Relaxed structures from a DFT study of interstitial F at the coincidence interface of NiAl(110) with Ru(0001)

They can include metastable forms and reference structures, such as a clean host or a free molecule. Learned potentials proposed many of the starting structures, and made any amorphous part.

A periodic cell (Al56FNi56Ru60), relaxed in r2SCAN with the first 31 atoms held:
173
Lattice="0 8.0993 0 -11.4542 -4.0497 0 -1.27 0 22.9982" pbc="T T T"
Ru -9.828 -2.694 18.972
Ru -12.131 -1.323 18.952
Ru -7.493 -1.332 18.971
Ru -9.79 0.001 18.965
Ru -5.289 0.001 19.039
Ru -12.131 1.324 18.952
Ru -7.493 1.334 18.971
Ru -2.93 1.272 18.964
Ru -9.828 2.695 18.972
Ru -5.188 2.766 18.962
Ru -12.036 4.05 19.011
Ru -7.566 4.05 18.987
Ru -5.188 5.334 18.962
Ru -2.93 6.829 18.964
Ru -2.924 4.05 19.089
Al -11.429 -2.161 21.174
Al -8.602 -2.043 21.175
Ni -7.287 0.001 21.225
Ni -4.118 0.001 21.246
Ni -1.669 0.001 21.24
Al -5.777 1.871 21.181
Al -8.602 2.044 21.175
Al -11.429 2.162 21.174
Al -2.874 2.252 21.186
Ni -9.928 4.05 21.223
Ni -4.55 4.05 21.21
Ni -1.196 4.05 21.193
Al -2.874 5.849 21.186
Al -5.777 6.229 21.181
Ni -10.062 0.001 21.402
Ni -7.091 4.05 21.38
Ni -8.76 -2.066 0.226
Ni -5.881 -2.025 0.226
Al -4.438 -0.017 0.21
Ni -8.762 2.028 0.232
Ni -5.885 1.986 0.236
Ni -3.02 2.016 0.204
Ni -0.173 2.017 0.198
Al -10.213 4.032 0.196
Al -1.596 4.033 0.212
Ni -3.027 6.046 0.199
Ni -0.166 6.045 0.198
Al -10.201 -0.023 0.295
Al -7.321 -0.021 0.272
Al -1.601 -0.025 0.297
Al -7.311 4.029 0.257
Al -4.446 4.024 0.309
Al -10.186 -2.072 2.248
Ni -5.868 -0.047 2.245
Ni -8.752 4.006 2.243
Al -1.588 6.029 2.246
Al -7.312 -2.07 2.257
Ni -8.746 -0.043 2.275
Ni -3.028 -0.044 2.27
Al -10.183 1.986 2.256
Al -7.31 1.982 2.269
Al -4.448 1.977 2.267
Al -1.589 1.982 2.254
Ni -5.882 4.001 2.286
Ni -3.009 4.003 2.275
Ni -0.172 4.006 2.269
Al -4.444 6.033 2.257
Ni -0.149 8.055 2.262
Ni -11.599 -2.094 4.278
Ni -8.743 -2.087 4.268
Al -10.176 -0.067 4.278
Al -7.295 -0.064 4.281
Al -4.446 -0.065 4.287
Al -1.58 -0.066 4.277
Ni -11.609 1.959 4.279
Ni -8.735 1.952 4.284
Ni -5.872 1.963 4.314
Ni -3.012 1.957 4.289
Al -10.162 3.982 4.274
Al -7.308 3.982 4.296
Al -4.444 3.981 4.3
Al -1.583 3.981 4.282
Ni -5.872 6.007 4.269
Ni -3.004 6.009 4.274
Al -10.158 -2.119 6.309
Al -7.325 -2.112 6.272
Ni -11.611 -0.092 6.286
Ni -8.735 -0.084 6.284
Ni -5.862 -0.059 6.319
Ni -2.996 -0.085 6.302
Al -10.18 1.938 6.294
Al -7.299 1.937 6.327
Al -4.423 1.934 6.332
Al -1.56 1.937 6.303
Ni -8.747 3.945 6.313
Ni -11.585 3.959 6.278
Ni -2.983 3.95 6.306
Al -4.401 5.99 6.277
Al -1.577 5.981 6.319
Ni -5.862 3.966 6.361
Ni -5.856 6.055 8.104
Al -10.186 -0.117 8.245
Al -7.322 -0.09 8.335
Al -1.533 -0.12 8.26
Ni -8.791 1.926 8.318
Al -7.302 3.892 8.341
Al -4.4 3.894 8.326
Al -10.165 3.97 8.339
Ni -8.687 -2.16 8.373
Ni -11.593 -2.117 8.353
Al -4.393 -0.101 8.363
Ni -11.583 1.919 8.361
Ni -5.836 1.883 8.383
Ni -2.924 1.911 8.359
Al -1.559 3.97 8.356
Ni -3.028 5.946 8.402
F -5.853 5.258 10.115
Ni -8.915 -0.043 10.218
Ni -11.667 4.003 10.318
Al -10.139 -2.228 10.395
Ni -2.573 -0.074 10.371
Ni -11.364 -0.038 10.368
Ni -5.983 0.02 10.383
Al -4.2 1.612 10.43
Al -7.464 1.838 10.398
Al -10.146 2.142 10.392
Al -1.501 2.203 10.398
Ni -8.655 4.017 10.363
Ni -3.153 3.993 10.383
Al -1.536 5.787 10.407
Al -7.411 -1.897 10.498
Ni -5.691 3.291 10.532
Al -4.317 6.324 10.496
Ru -1.41 4.053 12.546
Ru -10.581 -1.273 12.629
Ru -8.197 0.016 12.593
Ru -3.735 0.016 12.599
Ru -10.59 1.286 12.639
Ru -1.394 1.283 12.64
Ru -5.961 1.428 12.59
Ru -3.683 2.748 12.62
Ru -8.284 2.757 12.633
Ru -10.507 4.06 12.562
Ru -8.291 5.365 12.646
Ru -1.398 6.831 12.623
Ru -5.957 -1.312 12.671
Ru -3.653 5.382 12.662
Ru -5.981 4.098 12.764
Ru -12.102 -1.346 14.716
Ru -7.516 -1.339 14.743
Ru -9.775 0.008 14.716
Ru -12.106 1.358 14.717
Ru -7.505 1.361 14.731
Ru -2.937 1.356 14.722
Ru -9.812 2.697 14.733
Ru -2.931 6.77 14.733
Ru -9.816 -2.686 14.752
Ru -5.237 0.028 14.755
Ru -5.214 2.725 14.758
Ru -2.93 4.049 14.778
Ru -12.072 4.054 14.767
Ru -7.529 4.063 14.758
Ru -5.206 5.428 14.774
Ru -3.709 0.008 16.84
Ru -10.543 4.05 16.844
Ru -1.398 4.054 16.818
Ru -10.565 -1.333 16.873
Ru -5.972 -1.339 16.871
Ru -8.262 0.007 16.875
Ru -10.564 1.34 16.873
Ru -1.39 1.347 16.878
Ru -5.971 1.362 16.868
Ru -8.274 2.699 16.872
Ru -3.669 2.699 16.884
Ru -5.999 4.059 16.897
Ru -8.275 5.407 16.873
Ru -3.666 5.408 16.887
Ru -1.389 6.761 16.878

A periodic cell (Al56FNi56Ru60), relaxed in r2SCAN with the first 31 atoms held:
173
Lattice="0 8.0993 0 -11.4542 -4.0497 0 -1.27 0 22.9982" pbc="T T T"
Ru -9.828 -2.694 18.972
Ru -12.131 -1.323 18.952
Ru -7.493 -1.332 18.971
Ru -9.79 0.001 18.965
Ru -5.289 0.001 19.039
Ru -12.131 1.324 18.952
Ru -7.493 1.334 18.971
Ru -2.93 1.272 18.964
Ru -9.828 2.695 18.972
Ru -5.188 2.766 18.962
Ru -12.036 4.05 19.011
Ru -7.566 4.05 18.987
Ru -5.188 5.334 18.962
Ru -2.93 6.829 18.964
Ru -2.924 4.05 19.089
Al -11.429 -2.161 21.174
Al -8.602 -2.043 21.175
Ni -7.287 0.001 21.225
Ni -4.118 0.001 21.246
Ni -1.669 0.001 21.24
Al -5.777 1.871 21.181
Al -8.602 2.044 21.175
Al -11.429 2.162 21.174
Al -2.874 2.252 21.186
Ni -9.928 4.05 21.223
Ni -4.55 4.05 21.21
Ni -1.196 4.05 21.193
Al -2.874 5.849 21.186
Al -5.777 6.229 21.181
Ni -10.062 0.001 21.402
Ni -7.091 4.05 21.38
Ni -8.766 -2.069 0.226
Ni -5.884 -2.028 0.229
Al -4.441 -0.019 0.208
Ni -8.768 2.026 0.227
Ni -5.889 1.984 0.229
Ni -3.021 2.014 0.197
Ni -0.179 2.015 0.196
Al -10.22 4.03 0.192
Al -1.599 4.032 0.207
Ni -3.03 6.044 0.2
Ni -0.169 6.043 0.197
Al -10.206 -0.027 0.292
Al -7.325 -0.025 0.27
Al -1.605 -0.029 0.294
Al -7.317 4.027 0.253
Al -4.446 4.021 0.304
Al -10.199 -2.08 2.248
Ni -5.872 -0.052 2.245
Ni -8.771 3.999 2.232
Al -1.596 6.021 2.249
Al -7.322 -2.076 2.255
Ni -8.759 -0.053 2.269
Ni -3.029 -0.056 2.266
Al -10.196 1.977 2.252
Al -7.323 1.975 2.255
Al -4.447 1.969 2.252
Al -1.596 1.973 2.251
Ni -5.889 3.995 2.269
Ni -3.007 3.994 2.266
Ni -0.183 3.996 2.263
Al -4.449 6.026 2.255
Ni -0.163 8.043 2.258
Ni -11.62 -2.098 4.279
Ni -8.76 -2.094 4.268
Al -10.187 -0.075 4.27
Al -7.305 -0.074 4.266
Al -4.45 -0.074 4.28
Al -1.592 -0.075 4.28
Ni -11.62 1.945 4.282
Ni -8.754 1.948 4.267
Ni -5.877 1.957 4.271
Ni -3.018 1.953 4.283
Al -10.188 3.975 4.272
Al -7.33 3.976 4.261
Al -4.45 3.976 4.27
Al -1.592 3.975 4.284
Ni -5.881 5.999 4.27
Ni -3.019 5.994 4.286
Al -10.188 -2.126 6.301
Al -7.325 -2.123 6.273
Ni -11.604 -0.08 6.286
Ni -8.737 -0.096 6.267
Ni -5.867 -0.096 6.306
Ni -3.013 -0.093 6.303
Al -10.177 1.932 6.295
Al -7.302 1.923 6.273
Al -4.441 1.924 6.307
Al -1.586 1.931 6.318
Ni -11.619 3.952 6.297
Ni -8.76 3.952 6.284
Ni -5.887 3.956 6.264
Ni -3.029 3.97 6.291
Al -4.449 5.983 6.301
Al -1.591 5.984 6.318
Ni -8.744 -2.175 8.325
Al -1.596 -0.161 8.329
Al -10.153 -0.13 8.255
Al -7.301 -0.142 8.287
Al -4.431 -0.133 8.34
Ni -8.697 1.888 8.287
Ni -5.876 1.861 8.332
Al -10.167 3.918 8.313
Al -7.333 3.912 8.258
Al -4.479 3.909 8.274
Al -1.579 3.969 8.27
Ni -5.917 5.943 8.288
Ni -11.619 -2.113 8.353
Ni -11.584 1.871 8.355
Ni -2.997 1.956 8.351
Ni -3.049 5.899 8.371
Ni -8.732 -0.211 10.194
Ni -5.957 3.794 10.162
Ni -3.168 -0.534 10.341
Ni -5.928 -0.152 10.329
Ni -11.48 3.63 10.272
Ni -8.623 3.914 10.341
Al -10.117 -2.318 10.4
Al -7.296 -2.162 10.389
Ni -11.205 -0.087 10.403
Al -7.299 1.799 10.413
Al -4.459 1.761 10.418
Al -9.962 1.945 10.356
Al -1.559 2.571 10.418
Ni -3.36 3.946 10.401
Al -1.558 5.678 10.419
Al -4.69 5.872 10.396
F -1.589 0.88 10.75
Ru -1.408 4.062 12.514
Ru -10.575 -1.296 12.64
Ru -5.97 -1.338 12.624
Ru -8.215 0.024 12.595
Ru -5.948 1.357 12.606
Ru -8.282 2.727 12.622
Ru -10.518 4.05 12.567
Ru -5.961 4.1 12.613
Ru -8.301 5.376 12.619
Ru -3.622 5.439 12.622
Ru -3.712 0.05 12.677
Ru -10.587 1.294 12.651
Ru -3.663 2.707 12.653
Ru -1.367 6.792 12.679
Ru -1.383 1.317 12.814
Ru -9.805 -2.684 14.749
Ru -7.515 -1.343 14.723
Ru -9.779 0.011 14.72
Ru -12.1 1.361 14.748
Ru -7.501 1.362 14.737
Ru -9.803 2.702 14.738
Ru -5.22 2.728 14.72
Ru -7.51 4.062 14.704
Ru -5.204 5.409 14.723
Ru -2.926 6.775 14.747
Ru -12.083 -1.318 14.755
Ru -5.238 0.012 14.751
Ru -2.946 1.371 14.775
Ru -12.064 4.042 14.793
Ru -2.934 4.068 14.765
Ru -10.535 4.052 16.849
Ru -1.402 4.06 16.829
Ru -5.971 -1.352 16.859
Ru -10.555 -1.334 16.882
Ru -8.257 0.005 16.869
Ru -3.716 0.006 16.85
Ru -10.558 1.343 16.878
Ru -1.388 1.349 16.899
Ru -5.969 1.364 16.858
Ru -8.264 2.706 16.862
Ru -3.678 2.713 16.887
Ru -5.996 4.059 16.88
Ru -8.266 5.402 16.863
Ru -3.676 5.41 16.883
Ru -1.388 6.759 16.897

A periodic cell (Al56FNi56Ru60), relaxed in r2SCAN with the first 31 atoms held:
173
Lattice="0 8.0993 0 -11.4542 -4.0497 0 -1.27 0 22.9982" pbc="T T T"
Ru -9.828 -2.694 18.972
Ru -12.131 -1.323 18.952
Ru -7.493 -1.332 18.971
Ru -9.79 0.001 18.965
Ru -5.289 0.001 19.039
Ru -12.131 1.324 18.952
Ru -7.493 1.334 18.971
Ru -2.93 1.272 18.964
Ru -9.828 2.695 18.972
Ru -5.188 2.766 18.962
Ru -12.036 4.05 19.011
Ru -7.566 4.05 18.987
Ru -5.188 5.334 18.962
Ru -2.93 6.829 18.964
Ru -2.924 4.05 19.089
Al -11.429 -2.161 21.174
Al -8.602 -2.043 21.175
Ni -7.287 0.001 21.225
Ni -4.118 0.001 21.246
Ni -1.669 0.001 21.24
Al -5.777 1.871 21.181
Al -8.602 2.044 21.175
Al -11.429 2.162 21.174
Al -2.874 2.252 21.186
Ni -9.928 4.05 21.223
Ni -4.55 4.05 21.21
Ni -1.196 4.05 21.193
Al -2.874 5.849 21.186
Al -5.777 6.229 21.181
Ni -10.062 0.001 21.402
Ni -7.091 4.05 21.38
Ni -8.773 -2.061 0.224
Ni -5.897 -2.019 0.229
Al -4.456 -0.01 0.21
Ni -8.775 2.037 0.234
Ni -5.902 1.994 0.235
Ni -3.037 2.024 0.2
Ni -0.182 2.025 0.196
Al -10.227 4.038 0.191
Al -1.608 4.04 0.212
Ni -3.04 6.054 0.202
Ni -0.178 6.052 0.201
Al -10.21 -0.013 0.296
Al -7.338 -0.013 0.275
Al -1.615 -0.016 0.294
Al -7.325 4.036 0.253
Al -4.458 4.034 0.307
Al -10.207 -2.056 2.248
Al -1.616 1.997 2.243
Ni -8.781 4.027 2.229
Al -1.609 6.044 2.248
Al -7.341 -2.052 2.259
Ni -8.773 -0.027 2.288
Ni -5.906 -0.028 2.255
Ni -3.056 -0.031 2.262
Al -10.205 2 2.263
Al -7.347 1.997 2.274
Al -4.476 1.992 2.26
Ni -5.916 4.019 2.276
Ni -3.032 4.02 2.269
Ni -0.187 4.02 2.27
Al -4.476 6.049 2.256
Ni -0.171 8.071 2.256
Ni -11.644 -2.069 4.258
Ni -8.774 -2.068 4.271
Al -10.204 -0.044 4.299
Al -7.35 -0.045 4.308
Al -4.487 -0.044 4.273
Al -1.615 -0.046 4.263
Ni -11.635 1.98 4.285
Ni -8.781 1.977 4.319
Ni -5.921 1.984 4.297
Ni -3.047 1.979 4.277
Al -10.205 4.002 4.27
Al -7.357 4.005 4.283
Al -4.48 4.004 4.278
Al -1.615 4.006 4.271
Ni -5.922 6.027 4.28
Ni -3.046 6.029 4.27
Al -10.255 -2.087 6.265
Al -7.344 -2.087 6.319
Ni -11.671 -0.051 6.285
Ni -5.892 -0.058 6.309
Ni -3.048 -0.057 6.271
Al -10.224 1.961 6.336
Al -7.36 1.965 6.335
Al -4.477 1.964 6.302
Al -1.617 1.969 6.298
Ni -11.651 3.983 6.278
Ni -8.798 3.967 6.298
Ni -5.913 3.985 6.293
Ni -3.028 3.988 6.284
Al -4.467 6.014 6.283
Al -1.62 6.017 6.301
Ni -8.792 -0.073 6.388
Ni -8.936 -2.241 8.179
Al -4.448 -0.063 8.317
Al -1.629 -0.053 8.258
Al -10.288 -0.049 8.309
Al -7.274 -0.026 8.295
Ni -3.031 1.974 8.337
Al -10.274 3.968 8.344
Al -7.357 3.986 8.298
Al -4.439 3.975 8.261
Al -1.631 3.993 8.346
Ni -5.819 6 8.311
Ni -3.035 6 8.336
Ni -11.658 -2.084 8.374
Ni -8.826 1.95 8.432
Ni -5.897 1.942 8.355
Ni -11.693 1.977 8.39
F -8.087 -0.943 9.722
Ni -5.847 3.899 10.129
Ni -2.978 -0.059 10.244
Ni -11.603 -0.051 10.337
Al -10.303 -2.323 10.427
Ni -5.703 -0.025 10.39
Al -7.306 1.903 10.432
Al -4.464 1.921 10.416
Al -1.699 2.158 10.399
Ni -12.018 4.041 10.403
Ni -8.598 4.029 10.378
Ni -3.205 4.007 10.378
Al -1.699 5.866 10.414
Al -4.473 6.061 10.399
Al -7.075 -2.225 10.546
Al -10.345 2.372 10.454
Ni -9.306 0.365 10.609
Ru -10.495 4.061 12.525
Ru -5.937 -1.328 12.638
Ru -10.536 -1.25 12.615
Ru -3.708 0.022 12.605
Ru -5.941 1.364 12.617
Ru -8.263 2.734 12.639
Ru -3.62 2.725 12.642
Ru -5.95 4.088 12.613
Ru -1.401 4.061 12.568
Ru -8.286 5.389 12.645
Ru -3.609 5.394 12.646
Ru -8.17 0.02 12.686
Ru -10.55 1.306 12.666
Ru -1.343 1.308 12.66
Ru -1.349 6.811 12.651
Ru -9.801 -2.68 14.742
Ru -12.079 -1.338 14.72
Ru -12.092 1.361 14.731
Ru -2.914 1.351 14.72
Ru -9.797 2.705 14.736
Ru -5.202 2.727 14.725
Ru -7.494 4.058 14.714
Ru -5.194 5.401 14.739
Ru -2.917 6.771 14.722
Ru -7.489 -1.355 14.759
Ru -9.766 0.006 14.758
Ru -5.216 0.018 14.759
Ru -7.489 1.361 14.752
Ru -12.062 4.057 14.787
Ru -2.92 4.054 14.783
Ru -3.701 0.005 16.841
Ru -10.532 4.055 16.844
Ru -1.391 4.053 16.824
Ru -5.957 -1.351 16.867
Ru -10.557 -1.338 16.88
Ru -8.25 0.001 16.885
Ru -10.556 1.344 16.882
Ru -1.384 1.347 16.884
Ru -5.957 1.365 16.866
Ru -8.262 2.708 16.872
Ru -3.667 2.7 16.878
Ru -5.989 4.055 16.882
Ru -8.263 5.395 16.87
Ru -3.664 5.408 16.881
Ru -1.384 6.762 16.883

A periodic cell (Al56FNi56Ru60), relaxed in r2SCAN with the first 31 atoms held:
173
Lattice="0 8.0993 0 -11.4542 -4.0497 0 -1.27 0 22.9982" pbc="T T T"
Ru -9.828 -2.694 18.972
Ru -12.131 -1.323 18.952
Ru -7.493 -1.332 18.971
Ru -9.79 0.001 18.965
Ru -5.289 0.001 19.039
Ru -12.131 1.324 18.952
Ru -7.493 1.334 18.971
Ru -2.93 1.272 18.964
Ru -9.828 2.695 18.972
Ru -5.188 2.766 18.962
Ru -12.036 4.05 19.011
Ru -7.566 4.05 18.987
Ru -5.188 5.334 18.962
Ru -2.93 6.829 18.964
Ru -2.924 4.05 19.089
Al -11.429 -2.161 21.174
Al -8.602 -2.043 21.175
Ni -7.287 0.001 21.225
Ni -4.118 0.001 21.246
Ni -1.669 0.001 21.24
Al -5.777 1.871 21.181
Al -8.602 2.044 21.175
Al -11.429 2.162 21.174
Al -2.874 2.252 21.186
Ni -9.928 4.05 21.223
Ni -4.55 4.05 21.21
Ni -1.196 4.05 21.193
Al -2.874 5.849 21.186
Al -5.777 6.229 21.181
Ni -10.062 0.001 21.402
Ni -7.091 4.05 21.38
Ni -8.754 -2.05 0.229
Ni -5.878 -2.007 0.229
Al -4.432 -0.002 0.21
Ni -8.753 2.045 0.233
Ni -5.878 2.003 0.237
Ni -3.019 2.033 0.204
Ni -0.163 2.032 0.2
Al -10.205 4.046 0.197
Al -1.591 4.046 0.214
Ni -3.019 6.062 0.201
Ni -0.162 6.061 0.2
Al -10.195 -0.002 0.296
Al -7.316 -0.003 0.271
Al -1.594 -0.003 0.297
Al -7.305 4.046 0.259
Al -4.442 4.046 0.31
Ni -5.859 -0.009 2.244
Ni -8.736 4.042 2.248
Al -1.576 6.066 2.248
Al -10.169 -2.036 2.255
Al -7.3 -2.035 2.265
Ni -8.732 -0.007 2.274
Ni -3.019 -0.008 2.268
Al -10.169 2.022 2.258
Al -7.299 2.018 2.273
Al -4.438 2.014 2.268
Al -1.58 2.019 2.252
Ni -5.873 4.038 2.294
Ni -3.002 4.041 2.278
Ni -0.158 4.042 2.269
Al -4.437 6.069 2.261
Ni -0.135 8.093 2.26
Ni -11.586 -2.037 4.274
Ni -8.713 -2.033 4.283
Al -10.158 -0.011 4.276
Al -7.28 -0.011 4.284
Al -4.429 -0.01 4.284
Al -1.563 -0.011 4.268
Ni -11.589 2.015 4.28
Ni -8.716 2.009 4.292
Ni -5.856 2.015 4.316
Ni -2.999 2.014 4.29
Al -10.145 4.038 4.275
Al -7.286 4.039 4.312
Al -4.434 4.038 4.309
Al -1.568 4.037 4.277
Ni -5.86 6.066 4.29
Ni -2.992 6.062 4.276
Al -10.152 -2.044 6.294
Al -7.279 -2.042 6.327
Ni -11.598 -0.014 6.28
Ni -8.719 -0.013 6.282
Ni -5.839 0.012 6.311
Ni -2.966 -0.012 6.288
Al -10.152 2.012 6.302
Al -7.272 2.01 6.333
Al -4.4 2.009 6.334
Al -1.548 2.008 6.307
Ni -11.575 4.031 6.273
Ni -8.726 4.033 6.317
Ni -2.96 4.026 6.298
Al -4.38 6.06 6.291
Al -1.556 6.053 6.313
Ni -5.837 4.039 6.407
Al -10.175 -0.025 8.243
Ni -5.713 6.214 8.219
Ni -8.756 -2.062 8.333
Ni -11.579 -2.042 8.347
Al -7.311 -0.028 8.306
Al -4.33 -0.015 8.331
Al -1.509 -0.04 8.266
Ni -8.732 2.014 8.342
Al -10.161 4.026 8.323
Al -7.319 3.983 8.337
Al -4.344 3.992 8.332
Ni -11.583 1.983 8.352
Ni -5.795 1.961 8.397
Ni -2.916 1.986 8.389
Al -1.533 4.024 8.354
Ni -2.973 6.025 8.403
F -6.412 4.83 9.809
Ni -8.849 -0.006 10.186
Ni -6.006 -0.031 10.311
Ni -11.59 4.021 10.311
Al -10.114 -2.158 10.389
Ni -2.473 -0.084 10.415
Ni -11.337 -0.028 10.376
Al -7.37 1.922 10.418
Al -10.126 2.098 10.382
Al -1.469 2.219 10.404
Ni -8.83 3.996 10.385
Ni -3.093 4.043 10.382
Al -1.481 5.809 10.418
Al -7.41 -1.884 10.519
Al -4.153 1.483 10.483
Al -4.294 6.371 10.467
Ni -5.388 3.296 10.6
Ru -1.415 4.046 12.548
Ru -5.961 -1.353 12.616
Ru -10.599 -1.281 12.643
Ru -8.213 0.012 12.589
Ru -3.721 -0.006 12.621
Ru -10.6 1.283 12.646
Ru -1.409 1.276 12.645
Ru -5.967 1.401 12.577
Ru -8.302 2.746 12.635
Ru -3.684 2.743 12.616
Ru -10.516 4.053 12.575
Ru -8.312 5.357 12.646
Ru -3.673 5.375 12.642
Ru -1.406 6.825 12.644
Ru -6.005 4.093 12.743
Ru -12.112 -1.351 14.725
Ru -7.517 -1.344 14.727
Ru -9.779 0.002 14.715
Ru -5.247 0.016 14.742
Ru -2.945 1.349 14.73
Ru -12.112 1.351 14.726
Ru -7.509 1.354 14.723
Ru -9.82 2.693 14.745
Ru -2.94 6.753 14.739
Ru -9.825 -2.691 14.757
Ru -5.224 2.718 14.751
Ru -12.08 4.049 14.775
Ru -2.937 4.043 14.769
Ru -7.54 4.056 14.76
Ru -5.218 5.415 14.754
Ru -3.716 0.001 16.84
Ru -10.547 4.048 16.847
Ru -1.407 4.051 16.82
Ru -10.569 -1.335 16.875
Ru -5.975 -1.345 16.861
Ru -8.263 0.002 16.872
Ru -10.568 1.335 16.875
Ru -1.395 1.345 16.881
Ru -5.974 1.356 16.863
Ru -8.276 2.694 16.872
Ru -3.675 2.696 16.883
Ru -6.003 4.055 16.894
Ru -8.277 5.407 16.871
Ru -3.673 5.403 16.887
Ru -1.394 6.756 16.881

A periodic cell (Al56FNi56Ru60), relaxed in r2SCAN with the first 31 atoms held:
173
Lattice="0 8.0993 0 -11.4542 -4.0497 0 -1.27 0 22.9982" pbc="T T T"
Ru -9.828 -2.694 18.972
Ru -12.131 -1.323 18.952
Ru -7.493 -1.332 18.971
Ru -9.79 0.001 18.965
Ru -5.289 0.001 19.039
Ru -12.131 1.324 18.952
Ru -7.493 1.334 18.971
Ru -2.93 1.272 18.964
Ru -9.828 2.695 18.972
Ru -5.188 2.766 18.962
Ru -12.036 4.05 19.011
Ru -7.566 4.05 18.987
Ru -5.188 5.334 18.962
Ru -2.93 6.829 18.964
Ru -2.924 4.05 19.089
Al -11.429 -2.161 21.174
Al -8.602 -2.043 21.175
Ni -7.287 0.001 21.225
Ni -4.118 0.001 21.246
Ni -1.669 0.001 21.24
Al -5.777 1.871 21.181
Al -8.602 2.044 21.175
Al -11.429 2.162 21.174
Al -2.874 2.252 21.186
Ni -9.928 4.05 21.223
Ni -4.55 4.05 21.21
Ni -1.196 4.05 21.193
Al -2.874 5.849 21.186
Al -5.777 6.229 21.181
Ni -10.062 0.001 21.402
Ni -7.091 4.05 21.38
Ni -8.772 -2.033 0.221
Ni -5.894 -1.991 0.227
Al -4.449 0.013 0.209
Ni -5.892 2.022 0.234
Ni -8.769 2.063 0.234
Ni -3.037 2.05 0.199
Ni -0.174 2.051 0.194
Al -10.224 4.061 0.191
Al -1.604 4.062 0.21
Ni -3.028 6.081 0.2
Ni -0.182 6.079 0.2
Al -10.208 0.021 0.294
Al -7.331 0.018 0.273
Al -1.611 0.021 0.294
Al -7.321 4.065 0.253
Al -4.452 4.07 0.306
Al -10.204 -1.995 2.245
Al -1.607 2.059 2.24
Ni -8.776 4.086 2.228
Al -7.332 -1.992 2.253
Ni -8.768 0.037 2.278
Ni -5.891 0.033 2.251
Ni -3.044 0.035 2.265
Ni -0.167 0.033 2.256
Al -10.2 2.063 2.26
Al -7.336 2.058 2.268
Al -4.464 2.054 2.258
Ni -5.902 4.081 2.273
Ni -3.02 4.083 2.269
Ni -0.184 4.085 2.268
Al -4.459 6.11 2.25
Al -1.604 6.106 2.251
Ni -11.639 -1.98 4.259
Ni -8.768 -1.976 4.252
Ni -5.893 -1.983 4.264
Al -10.199 0.048 4.289
Al -7.329 0.048 4.29
Al -4.475 0.048 4.278
Al -1.604 0.045 4.271
Ni -11.628 2.073 4.284
Ni -8.77 2.065 4.309
Ni -5.903 2.078 4.285
Ni -3.028 2.07 4.277
Al -10.195 4.093 4.27
Al -7.345 4.093 4.273
Al -4.461 4.096 4.278
Al -1.602 4.098 4.279
Ni -3.037 6.122 4.279
Al -10.241 -1.968 6.253
Al -7.304 -1.965 6.256
Ni -11.65 0.072 6.3
Ni -8.772 0.052 6.333
Ni -5.886 0.075 6.321
Ni -3.037 0.059 6.278
Al -10.209 2.085 6.328
Al -7.34 2.081 6.32
Al -4.449 2.082 6.291
Al -1.598 2.088 6.314
Ni -11.633 4.102 6.289
Ni -8.781 4.084 6.298
Ni -5.896 4.102 6.28
Ni -3.012 4.11 6.293
Al -4.468 6.138 6.305
Al -1.611 6.133 6.307
Ni -8.791 -2.01 8.056
Al -4.434 4.126 8.249
Al -10.22 0.106 8.306
Al -7.329 0.111 8.339
Al -4.45 0.056 8.331
Al -1.615 0.082 8.257
Ni -5.846 2.083 8.301
Al -10.217 4.117 8.35
Al -7.347 4.112 8.294
Ni -11.606 -1.946 8.4
Ni -5.916 -1.925 8.356
Ni -11.684 2.11 8.375
Ni -8.795 2.121 8.386
Ni -3.028 2.105 8.358
Al -1.595 4.104 8.368
Ni -3.027 6.125 8.354
F -8.727 -1.394 10.084
Ni -5.827 4.05 10.11
Ni -5.882 0.007 10.341
Ni -2.962 0.048 10.254
Ni -12.021 -4.014 10.391
Ni -11.422 0.03 10.38
Al -4.484 1.966 10.413
Al -7.165 2.063 10.393
Al -1.655 2.282 10.414
Al -10.367 2.41 10.433
Ni -8.56 3.987 10.43
Ni -3.249 4.074 10.385
Al -1.677 5.89 10.414
Al -4.457 6.193 10.413
Al -10.331 -2.305 10.478
Al -7.105 -2.104 10.526
Ni -8.981 0.629 10.471
Ru -10.487 4.064 12.511
Ru -1.408 4.057 12.539
Ru -5.953 -1.335 12.639
Ru -3.717 -0.005 12.609
Ru -10.55 1.275 12.64
Ru -5.946 1.341 12.624
Ru -1.36 1.295 12.646
Ru -8.275 2.662 12.63
Ru -3.622 2.713 12.639
Ru -5.967 4.048 12.601
Ru -3.635 5.387 12.643
Ru -10.579 -1.267 12.673
Ru -8.198 -0.007 12.692
Ru -8.274 5.344 12.687
Ru -1.356 6.808 12.652
Ru -12.096 -1.35 14.733
Ru -2.921 1.34 14.721
Ru -12.09 1.355 14.724
Ru -9.802 2.698 14.741
Ru -5.203 2.71 14.723
Ru -7.5 4.032 14.72
Ru -5.205 5.385 14.73
Ru -2.922 6.757 14.718
Ru -9.804 -2.694 14.754
Ru -7.493 -1.372 14.771
Ru -9.775 0.001 14.756
Ru -5.222 0.001 14.763
Ru -7.495 1.342 14.753
Ru -12.065 4.049 14.785
Ru -2.926 4.048 14.776
Ru -3.702 -0.002 16.84
Ru -10.537 4.047 16.848
Ru -1.395 4.051 16.818
Ru -5.958 -1.359 16.868
Ru -10.561 -1.341 16.883
Ru -8.254 -0.008 16.885
Ru -10.559 1.339 16.881
Ru -1.388 1.341 16.885
Ru -5.958 1.359 16.866
Ru -8.265 2.699 16.869
Ru -3.67 2.694 16.876
Ru -5.991 4.044 16.882
Ru -8.266 5.386 16.878
Ru -3.668 5.401 16.877
Ru -1.388 6.756 16.885
